Relaxed structures from a DFT study of W substituting for Al at the Σ5 (310)[001] symmetric tilt grain boundary in CsCl-type IrAl

They can include metastable forms and reference structures, such as a clean host or a free molecule. Learned potentials proposed many of the starting structures, and made any amorphous part.

A slab (Al77Ir78W), relaxed in r2SCAN with the first 24 atoms held:
156
Lattice="8.9808 0 0 0 9.4666 0 0 0 38.58" pbc="T T F"
Al 1.499 7.913 16.852
Al 4.492 7.913 16.852
Al 7.486 7.913 16.852
Al 1.499 1.309 17.515
Al 4.492 1.309 17.515
Al 7.486 1.309 17.515
Ir 0.002 5.98 17.542
Ir 2.995 5.98 17.542
Ir 5.989 5.98 17.542
Al 1.499 4.112 18.808
Al 4.492 4.112 18.808
Al 7.486 4.112 18.808
Ir 0.002 9.014 18.815
Ir 2.995 9.014 18.815
Ir 5.989 9.014 18.815
Al 1.499 1.297 20.113
Al 4.492 1.297 20.113
Al 7.486 1.297 20.113
Ir 0.002 5.979 20.097
Ir 2.995 5.979 20.097
Ir 5.989 5.979 20.097
Al 1.499 7.908 20.777
Al 4.492 7.908 20.777
Al 7.486 7.908 20.777
Al 1.501 5.066 6.49
Al 4.494 5.066 6.49
Al 7.488 5.066 6.49
Ir 0.005 3.242 7.345
Ir 2.999 3.241 7.345
Ir 5.992 3.242 7.345
Al 1.5 1.297 8.037
Al 4.494 1.297 8.037
Al 7.488 1.297 8.037
Ir 0.003 6.148 8.191
Ir 2.997 6.148 8.191
Ir 5.99 6.148 8.191
Al 1.5 4.261 9.109
Al 4.494 4.261 9.109
Al 7.487 4.261 9.109
Ir 0.002 8.995 9.115
Ir 2.995 8.995 9.115
Ir 5.989 8.995 9.115
Al 1.5 7.113 9.978
Al 4.493 7.113 9.977
Al 7.487 7.113 9.977
Ir 0.003 2.337 10.098
Ir 2.997 2.337 10.098
Ir 5.991 2.336 10.098
Al 1.5 0.414 10.931
Al 4.493 0.414 10.931
Al 7.487 0.414 10.931
Ir 0.003 5.187 11.028
Ir 2.997 5.187 11.028
Ir 5.99 5.187 11.028
Al 1.5 3.264 11.93
Al 4.493 3.264 11.929
Al 7.487 3.264 11.929
Ir 0.002 7.99 11.965
Ir 2.996 7.99 11.965
Ir 5.99 7.99 11.965
Ir 0.002 1.347 12.907
Ir 2.996 1.347 12.907
Ir 5.99 1.346 12.907
Al 1.499 6.108 12.904
Al 4.493 6.108 12.904
Al 7.486 6.108 12.904
Ir 0.002 4.191 13.834
Ir 2.996 4.191 13.834
Ir 5.99 4.191 13.834
Al 1.499 8.906 13.831
Al 4.493 8.906 13.831
Al 7.486 8.906 13.831
Al 1.499 2.299 14.801
Al 4.493 2.299 14.801
Al 7.486 2.299 14.801
Ir 0.002 7.036 14.796
Ir 2.996 7.036 14.796
Ir 5.989 7.035 14.796
Ir 0.002 0.339 15.743
Ir 2.996 0.339 15.743
Ir 5.989 0.338 15.743
Al 1.499 5.124 15.733
Al 4.493 5.123 15.734
Al 7.486 5.123 15.734
Ir 0.003 3.208 16.717
Ir 2.996 3.208 16.716
Ir 5.99 3.208 16.715
Ir 0.003 3.202 20.905
Ir 2.994 3.202 20.905
Ir 5.989 3.202 20.902
Ir 0.003 0.329 21.892
Ir 2.994 0.329 21.893
Ir 5.989 0.329 21.887
Al 1.499 5.12 21.894
Al 4.492 5.12 21.894
Al 7.486 5.12 21.894
Al 1.499 2.293 22.809
Al 4.492 2.294 22.806
Al 7.487 2.294 22.806
Ir 0.003 7.029 22.862
Ir 2.994 7.029 22.862
Ir 5.989 7.028 22.856
Ir 0.004 4.183 23.792
Ir 2.995 4.183 23.792
Ir 5.99 4.183 23.787
Al 1.499 8.889 23.811
Al 4.493 8.889 23.804
Al 7.486 8.889 23.804
Ir 0.003 1.343 24.711
Ir 2.995 1.343 24.712
Ir 5.989 1.345 24.701
Al 1.499 6.094 24.739
Al 4.492 6.095 24.733
Al 7.487 6.096 24.733
Al 1.499 3.257 25.681
Al 4.495 3.259 25.674
Al 7.485 3.259 25.673
Ir 2.998 7.985 25.721
Ir 5.989 7.98 25.704
Ir 8.98 7.986 25.721
Al 4.509 0.429 26.636
Al 7.47 0.429 26.636
Ir 3.004 5.142 26.621
Ir 8.976 5.142 26.62
Ir 5.989 5.152 26.607
Al 1.5 0.422 26.657
Ir 3.002 2.33 27.538
Ir 5.991 2.347 27.532
Ir 8.979 2.33 27.537
Al 1.5 7.014 27.632
Al 4.507 7.038 27.665
Al 7.472 7.038 27.665
Ir 0.003 8.964 28.541
Ir 2.996 8.965 28.542
Ir 5.99 8.978 28.5
Al 1.499 4.272 28.581
Al 4.513 4.278 28.583
Al 7.466 4.278 28.582
Al 4.509 1.443 29.481
Al 7.47 1.444 29.48
Al 1.499 1.482 29.491
Ir 0.01 6.163 29.509
Ir 2.987 6.163 29.508
Ir 5.99 6.177 29.497
Ir 3.009 3.344 30.38
Ir 5.99 3.324 30.386
Ir 8.969 3.344 30.379
W 1.498 7.982 30.475
Al 4.503 7.908 30.65
Al 7.476 7.907 30.652
Ir 2.998 0.441 31.268
Ir 5.99 0.428 31.259
Ir 8.978 0.442 31.267
Al 1.498 2.298 32.085
Al 4.514 2.285 32.106
Al 7.465 2.287 32.106

A slab (Al77Ir78W), relaxed in r2SCAN with the first 24 atoms held:
156
Lattice="8.9808 0 0 0 9.4666 0 0 0 38.58" pbc="T T F"
Al 1.499 7.913 16.852
Al 4.492 7.913 16.852
Al 7.486 7.913 16.852
Al 1.499 1.309 17.515
Al 4.492 1.309 17.515
Al 7.486 1.309 17.515
Ir 0.002 5.98 17.542
Ir 2.995 5.98 17.542
Ir 5.989 5.98 17.542
Al 1.499 4.112 18.808
Al 4.492 4.112 18.808
Al 7.486 4.112 18.808
Ir 0.002 9.014 18.815
Ir 2.995 9.014 18.815
Ir 5.989 9.014 18.815
Al 1.499 1.297 20.113
Al 4.492 1.297 20.113
Al 7.486 1.297 20.113
Ir 0.002 5.979 20.097
Ir 2.995 5.979 20.097
Ir 5.989 5.979 20.097
Al 1.499 7.908 20.777
Al 4.492 7.908 20.777
Al 7.486 7.908 20.777
W 1.5 5.109 6.439
Al 4.511 5.105 6.41
Al 7.473 5.105 6.409
Ir 3.013 3.294 7.334
Ir 5.993 3.253 7.326
Ir 8.971 3.296 7.335
Al 4.491 1.281 8.005
Al 7.49 1.282 8.008
Al 1.501 1.313 8.05
Ir 0.014 6.15 8.147
Ir 2.987 6.148 8.146
Ir 5.991 6.161 8.173
Al 1.501 4.253 9.141
Al 4.522 4.271 9.11
Al 7.46 4.271 9.11
Ir 3.005 8.985 9.098
Ir 5.99 9.009 9.107
Ir 8.976 8.985 9.098
Al 1.5 7.118 9.982
Al 4.51 7.127 9.99
Al 7.471 7.127 9.99
Ir 0.001 2.336 10.079
Ir 3 2.337 10.079
Ir 5.99 2.338 10.083
Al 1.5 0.41 10.916
Al 4.49 0.416 10.926
Al 7.49 0.417 10.926
Ir 3.002 5.199 11.017
Ir 5.99 5.196 11.027
Ir 8.979 5.199 11.016
Al 1.5 3.262 11.924
Al 4.495 3.263 11.922
Al 7.486 3.262 11.922
Ir 0.002 7.992 11.962
Ir 2.996 7.992 11.962
Ir 5.989 7.995 11.968
Ir 0.003 1.349 12.899
Ir 2.995 1.35 12.899
Ir 5.989 1.348 12.9
Al 1.499 6.11 12.905
Al 4.492 6.111 12.909
Al 7.487 6.111 12.909
Ir 0.003 4.191 13.825
Ir 2.996 4.191 13.826
Ir 5.99 4.192 13.829
Al 1.499 8.909 13.829
Al 4.49 8.91 13.832
Al 7.489 8.91 13.832
Al 1.499 2.298 14.798
Al 4.493 2.3 14.798
Al 7.486 2.299 14.798
Ir 0.002 7.036 14.794
Ir 2.996 7.036 14.794
Ir 5.989 7.037 14.796
Ir 0.002 0.34 15.743
Ir 2.995 0.34 15.742
Ir 5.989 0.34 15.742
Al 1.499 5.125 15.732
Al 4.493 5.124 15.733
Al 7.486 5.124 15.732
Ir 0.004 3.208 16.712
Ir 2.994 3.208 16.712
Ir 5.989 3.207 16.715
Ir 0.001 3.204 20.903
Ir 2.996 3.204 20.903
Ir 5.989 3.203 20.905
Ir 0.002 0.332 21.89
Ir 2.995 0.332 21.891
Ir 5.989 0.331 21.89
Al 1.499 5.121 21.896
Al 4.493 5.121 21.896
Al 7.486 5.121 21.896
Al 1.499 2.297 22.811
Al 4.493 2.297 22.811
Al 7.486 2.297 22.811
Ir 0.002 7.031 22.853
Ir 2.996 7.03 22.853
Ir 5.989 7.03 22.853
Ir 0.002 4.184 23.789
Ir 2.996 4.184 23.789
Ir 5.989 4.184 23.79
Al 1.499 8.892 23.808
Al 4.492 8.891 23.808
Al 7.486 8.891 23.808
Ir 0.002 1.347 24.709
Ir 2.996 1.347 24.709
Ir 5.989 1.347 24.709
Al 1.499 6.099 24.735
Al 4.493 6.099 24.735
Al 7.486 6.099 24.735
Al 1.499 3.262 25.683
Al 4.493 3.262 25.684
Al 7.486 3.262 25.684
Ir 0.002 7.983 25.703
Ir 2.996 7.983 25.703
Ir 5.989 7.983 25.703
Ir 0.002 5.152 26.605
Ir 2.996 5.152 26.605
Ir 5.989 5.152 26.606
Al 1.499 0.423 26.651
Al 4.493 0.423 26.651
Al 7.487 0.423 26.651
Ir 0.003 2.341 27.538
Ir 2.996 2.341 27.538
Ir 5.99 2.341 27.538
Al 1.499 7.041 27.661
Al 4.493 7.041 27.661
Al 7.487 7.041 27.661
Ir 0.003 8.968 28.495
Ir 2.996 8.968 28.495
Ir 5.99 8.968 28.495
Al 1.499 4.287 28.592
Al 4.493 4.288 28.593
Al 7.486 4.287 28.593
Al 1.5 1.417 29.471
Al 4.493 1.417 29.471
Al 7.487 1.417 29.471
Ir 0.002 6.164 29.475
Ir 2.995 6.164 29.475
Ir 5.989 6.164 29.475
Ir 0.003 3.307 30.368
Ir 2.997 3.307 30.368
Ir 5.99 3.307 30.368
Al 1.5 7.924 30.559
Al 4.493 7.924 30.559
Al 7.487 7.924 30.559
Ir 0.004 0.409 31.244
Ir 2.997 0.409 31.244
Ir 5.991 0.409 31.244
Al 1.5 2.238 32.083
Al 4.494 2.238 32.083
Al 7.487 2.238 32.083

A slab (Al77Ir78W, net moment 0.9 μB), relaxed in r2SCAN with the first 24 atoms held:
156
Lattice="8.9808 0 0 0 9.4666 0 0 0 38.58" pbc="T T F"
Al 1.499 7.913 16.852
Al 4.492 7.913 16.852
Al 7.486 7.913 16.852
Al 1.499 1.309 17.515
Al 4.492 1.309 17.515
Al 7.486 1.309 17.515
Ir 0.002 5.98 17.542
Ir 2.995 5.98 17.542
Ir 5.989 5.98 17.542
Al 1.499 4.112 18.808
Al 4.492 4.112 18.808
Al 7.486 4.112 18.808
Ir 0.002 9.014 18.815
Ir 2.995 9.014 18.815
Ir 5.989 9.014 18.815
Al 1.499 1.297 20.113
Al 4.492 1.297 20.113
Al 7.486 1.297 20.113
Ir 0.002 5.979 20.097
Ir 2.995 5.979 20.097
Ir 5.989 5.979 20.097
Al 1.499 7.908 20.777
Al 4.492 7.908 20.777
Al 7.486 7.908 20.777
W 1.501 5.106 6.444
Al 4.511 5.106 6.403
Al 7.473 5.104 6.403
Ir 3.02 3.293 7.334
Ir 5.993 3.253 7.329
Ir 8.966 3.293 7.336
Al 4.503 1.277 8.004
Al 7.478 1.278 8.007
Al 1.502 1.319 8.054
Ir 0.003 6.153 8.146
Ir 2.998 6.152 8.145
Ir 5.991 6.161 8.176
Al 1.501 4.259 9.131
Al 4.521 4.273 9.109
Al 7.462 4.273 9.109
Ir 3.006 8.987 9.099
Ir 5.99 9.004 9.113
Ir 8.975 8.988 9.099
Al 1.5 7.118 9.975
Al 4.51 7.126 9.994
Al 7.471 7.126 9.994
Ir 0.002 2.338 10.081
Ir 3 2.339 10.08
Ir 5.991 2.338 10.085
Al 1.5 0.413 10.916
Al 4.49 0.418 10.927
Al 7.49 0.419 10.927
Ir -0.001 5.2 11.016
Ir 3.001 5.2 11.017
Ir 5.99 5.196 11.029
Al 1.5 3.264 11.922
Al 4.494 3.264 11.923
Al 7.486 3.264 11.922
Ir 0.003 7.994 11.962
Ir 2.995 7.994 11.962
Ir 5.99 7.996 11.972
Ir 5.989 1.35 12.902
Ir 0.003 1.35 12.901
Ir 2.996 1.351 12.9
Al 1.499 6.111 12.904
Al 4.492 6.112 12.909
Al 7.488 6.112 12.909
Ir 0.003 4.191 13.826
Ir 2.996 4.192 13.827
Ir 5.99 4.193 13.83
Al 1.499 8.91 13.829
Al 4.49 8.911 13.832
Al 7.489 8.911 13.833
Al 1.499 2.299 14.798
Al 4.493 2.301 14.798
Al 7.486 2.3 14.798
Ir 0.002 7.037 14.794
Ir 2.995 7.037 14.794
Ir 5.989 7.038 14.797
Ir 0.002 0.34 15.743
Ir 2.995 0.34 15.743
Ir 5.989 0.34 15.742
Al 1.499 5.125 15.732
Al 4.493 5.124 15.732
Al 7.486 5.124 15.732
Ir 0.004 3.208 16.713
Ir 2.994 3.208 16.712
Ir 5.99 3.208 16.715
Ir 0.001 3.204 20.903
Ir 2.996 3.204 20.903
Ir 5.989 3.203 20.904
Ir 0.002 0.332 21.89
Ir 2.995 0.332 21.89
Ir 5.989 0.331 21.889
Al 1.499 5.121 21.896
Al 4.493 5.121 21.896
Al 7.486 5.121 21.896
Al 1.499 2.297 22.81
Al 4.493 2.296 22.81
Al 7.486 2.296 22.81
Ir 0.002 7.03 22.853
Ir 2.996 7.03 22.853
Ir 5.989 7.03 22.853
Ir 0.002 4.184 23.789
Ir 2.996 4.184 23.789
Ir 5.989 4.184 23.79
Al 1.499 8.891 23.808
Al 4.492 8.891 23.808
Al 7.486 8.891 23.808
Ir 0.002 1.347 24.709
Ir 2.996 1.347 24.709
Ir 5.989 1.347 24.708
Al 1.499 6.099 24.734
Al 4.493 6.099 24.734
Al 7.486 6.099 24.734
Al 1.499 3.261 25.683
Al 4.493 3.261 25.683
Al 7.486 3.261 25.683
Ir 0.002 7.982 25.703
Ir 2.996 7.982 25.703
Ir 5.989 7.982 25.703
Ir 0.002 5.151 26.605
Ir 2.996 5.151 26.605
Ir 5.989 5.151 26.605
Al 1.499 0.423 26.651
Al 4.493 0.422 26.651
Al 7.487 0.422 26.651
Ir 0.003 2.341 27.537
Ir 2.996 2.341 27.537
Ir 5.99 2.341 27.537
Al 1.499 7.04 27.66
Al 4.493 7.04 27.661
Al 7.487 7.04 27.66
Ir 0.003 8.967 28.494
Ir 2.996 8.967 28.494
Ir 5.99 8.967 28.494
Al 1.499 4.287 28.592
Al 4.493 4.287 28.592
Al 7.486 4.287 28.592
Al 1.5 1.417 29.471
Al 4.493 1.417 29.471
Al 7.487 1.417 29.471
Ir 0.002 6.163 29.474
Ir 2.995 6.163 29.474
Ir 5.989 6.163 29.474
Ir 0.003 3.306 30.367
Ir 2.997 3.307 30.368
Ir 5.99 3.306 30.368
Al 1.5 7.923 30.558
Al 4.493 7.923 30.558
Al 7.487 7.923 30.558
Ir 0.004 0.408 31.243
Ir 2.997 0.408 31.243
Ir 5.991 0.408 31.243
Al 1.5 2.237 32.083
Al 4.494 2.237 32.083
Al 7.487 2.237 32.083
